Relaxed structures: Fm-3m SrSe(100) on I-4m2 KGa3(112)

4 cells of SrSe(100) on 1 of KGa3(112), with [01-1] along [11-1]; the film is strained by −1.1% and −3.5% in the plane and +0.9% along its normal. The learned potential PET-MAD placed the film on the substrate, for up to three pairs of terminations. DFT then relaxed up to 6 Å on each side of the interface, with the rest of the substrate held and the rest of the film rigid, and the same atoms of each slab alone.

The interface (54 Ga, 18 K, 24 Se and 24 Sr atoms), relaxed in r2SCAN+rVV10:
120
Lattice="8.5341 0 0 0 8.7393 0 0 0 53.76" pbc="T T F"
Ga 2.956 5.056 6.734
K 3.104 1.651 7.263
Ga 1.631 7.281 7.304
Ga 0.594 4.917 7.819
K 5.923 4.332 8.183
Ga 3.983 7.158 8.191
Ga 5.933 8.63 8.538
Ga 8.096 7.513 8.688
K 0.111 2.156 9.525
Ga 2.682 5.317 9.493
Ga 1.935 7.783 9.975
Ga 0.244 5.705 10.29
Ga 5.174 1.273 10.436
Ga 3.613 3.447 10.95
Ga 2.808 0.905 11.429
K 5.412 6.442 11.393
Ga 6.074 2.987 11.943
K 8.119 0 12.281
Ga 8.119 4.37 12.281
Ga 1.614 3.032 12.629
Ga 4.866 0.9 13.172
K 2.297 6.554 13.208
Ga 4.153 3.47 13.597
Ga 2.481 1.338 14.084
Ga 7.459 5.708 14.231
Ga 5.787 7.84 14.718
K 7.644 2.185 15.107
Ga 5.075 5.269 15.143
Ga 8.327 7.401 15.686
Ga 1.822 0 16.034
K 1.822 4.37 16.034
Ga 3.852 7.401 16.382
Ga 7.103 5.269 16.926
K 4.534 2.185 16.961
Ga 6.391 7.84 17.35
Ga 4.719 5.708 17.837
Ga 1.163 1.338 17.985
Ga 8.025 3.47 18.471
Ga 7.312 0.9 18.896
K 1.347 6.554 18.861
Ga 2.03 3.032 19.44
K 4.059 0 19.788
Ga 4.059 4.37 19.788
Ga 6.089 3.032 20.135
Ga 0.806 0.9 20.679
K 6.771 6.554 20.715
Ga 0.094 3.47 21.104
Ga 6.956 1.338 21.59
Ga 3.4 5.708 21.738
Ga 1.728 7.84 22.225
K 3.585 2.185 22.614
Ga 1.016 5.269 22.65
Ga 4.267 7.401 23.193
K 6.346 4.335 23.549
Ga 6.349 8.7 23.541
Ga 8.36 7.31 23.916
Ga 3.083 5.252 24.398
K 0.479 2.002 24.462
Ga 2.271 7.784 24.843
Ga 0.67 5.459 25.331
Ga 5.646 1.359 25.473
Ga 4.026 3.404 25.785
Ga 3.203 0.955 26.242
K 5.95 6.554 26.347
Ga 6.397 3.118 27.169
Ga 8.532 4.211 27.349
Ga 1.972 2.81 27.649
Ga 5.223 0.676 27.948
K 8.436 0.2 28.083
K 2.82 6.245 28.167
Ga 4.274 3.175 28.45
Ga 2.967 0.787 29.127
Sr 1.637 3.709 31.21
Sr 5.969 3.751 31.245
Se 8.072 5.97 31.222
Se 8.049 1.515 31.283
Se 3.769 5.914 31.312
Sr 5.884 8.109 31.306
Se 3.789 1.565 31.555
Sr 1.637 8.09 31.601
Se 1.649 3.736 34.438
Se 5.932 3.737 34.447
Sr 8.049 1.559 34.456
Sr 3.8 5.898 34.466
Sr 8.051 5.909 34.451
Se 5.924 8.099 34.465
Sr 3.796 1.562 34.564
Se 1.657 8.1 34.585
Se 3.791 1.549 37.63
Se 8.058 1.549 37.63
Sr 1.658 3.734 37.63
Sr 5.925 3.734 37.63
Se 3.791 5.919 37.63
Se 8.058 5.919 37.63
Sr 1.658 8.103 37.63
Sr 5.925 8.103 37.63
Sr 3.791 1.549 40.783
Sr 8.058 1.549 40.783
Se 1.658 3.734 40.783
Se 5.925 3.734 40.783
Sr 3.791 5.919 40.783
Sr 8.058 5.919 40.783
Se 1.658 8.103 40.783
Se 5.925 8.103 40.783
Se 3.793 1.553 43.911
Se 8.06 1.553 43.911
Sr 1.661 3.738 43.937
Sr 5.928 3.738 43.937
Se 3.793 5.923 43.911
Se 8.06 5.923 43.911
Sr 1.661 8.108 43.937
Sr 5.928 8.108 43.937
Sr 3.794 1.553 46.997
Sr 8.061 1.553 46.997
Sr 3.794 5.923 46.997
Sr 8.061 5.923 46.997
Se 1.66 3.739 47.081
Se 5.927 3.739 47.081
Se 1.66 8.108 47.081
Se 5.927 8.108 47.081

The strained slab of Fm-3m SrSe(100) alone (24 Se and 24 Sr atoms), relaxed in r2SCAN+rVV10:
48
Lattice="8.5341 0 0 0 8.7393 0 0 0 28.8" pbc="T T F"
Se 3.83 1.561 6.527
Se 8.097 1.561 6.528
Se 3.83 5.931 6.528
Se 8.096 5.931 6.527
Sr 1.696 3.746 6.61
Sr 5.963 3.745 6.61
Sr 1.697 8.115 6.611
Sr 5.964 8.115 6.609
Sr 3.827 1.559 9.668
Sr 8.094 1.558 9.667
Se 1.692 3.745 9.695
Se 5.96 3.745 9.695
Sr 3.827 5.929 9.667
Sr 8.094 5.929 9.667
Se 1.693 8.114 9.695
Se 5.96 8.114 9.695
Se 3.826 1.556 12.822
Se 8.094 1.556 12.822
Sr 1.693 3.741 12.822
Sr 5.96 3.741 12.822
Se 3.826 5.926 12.822
Se 8.094 5.926 12.822
Sr 1.693 8.111 12.822
Sr 5.96 8.111 12.822
Sr 3.826 1.556 15.975
Sr 8.094 1.556 15.975
Se 1.693 3.741 15.975
Se 5.96 3.741 15.975
Sr 3.826 5.926 15.975
Sr 8.094 5.926 15.975
Se 1.693 8.111 15.975
Se 5.96 8.111 15.975
Se 3.828 1.561 19.103
Se 8.095 1.561 19.103
Sr 1.696 3.745 19.129
Sr 5.963 3.745 19.129
Se 3.828 5.93 19.103
Se 8.095 5.93 19.103
Sr 1.696 8.115 19.129
Sr 5.963 8.115 19.129
Sr 3.829 1.561 22.189
Sr 8.097 1.561 22.189
Sr 3.829 5.93 22.189
Sr 8.097 5.93 22.189
Se 1.696 3.746 22.273
Se 5.963 3.746 22.273
Se 1.696 8.116 22.273
Se 5.963 8.116 22.273
